Relaxed structures: P42/mnm TiO2(110) on P42/mnm MgF2(110)

1 cell of TiO2(110) on 1 of MgF2(110), with [001] along [001]; the film is strained by +2.3% and +0.0% in the plane and −0.6% along its normal. The learned potential PET-MAD placed the film on the substrate, for up to three pairs of terminations. DFT then relaxed up to 6 Å on each side of the interface, with the rest of the substrate held and the rest of the film rigid, and the same atoms of each slab alone.

The strained slab of P42/mnm TiO2(110) alone (24 O and 12 Ti atoms), relaxed in r2SCAN+rVV10:
36
Lattice="3.0267 0 0 0 6.4861 0 0 0 32" pbc="T T F"
O 0.004 0.009 6.705
Ti 1.51 0.006 7.736
O 1.518 2.037 7.812
O 1.518 4.465 7.803
Ti 0.008 3.251 8.11
O 0.012 0.009 9.218
O 0.009 3.264 9.902
Ti 0.006 0.11 11.055
O 1.522 1.307 11.152
O 1.523 5.207 11.167
Ti 1.524 3.366 11.257
O 0.009 3.257 12.416
O 0.009 0.014 13.127
Ti 1.523 0.014 14.384
O 1.522 1.994 14.382
Ti 0.009 3.257 14.384
O 1.524 4.519 14.386
O 0.009 0.014 15.641
O 0.009 3.257 16.352
Ti 0.009 0.014 17.61
O 1.524 1.276 17.611
Ti 1.523 3.257 17.61
O 1.522 5.237 17.608
O 0.009 3.257 18.867
O 0.009 0.014 19.578
Ti 1.524 0.015 20.732
O 1.521 1.956 20.847
O 1.522 4.556 20.847
Ti 0.032 3.258 20.948
O 0.01 0.013 22.088
O 0.006 3.258 22.786
Ti 0.018 0.015 23.876
O 1.529 1.225 24.184
O 1.528 5.284 24.19
Ti 1.548 3.26 24.267
O 0.022 3.254 25.299
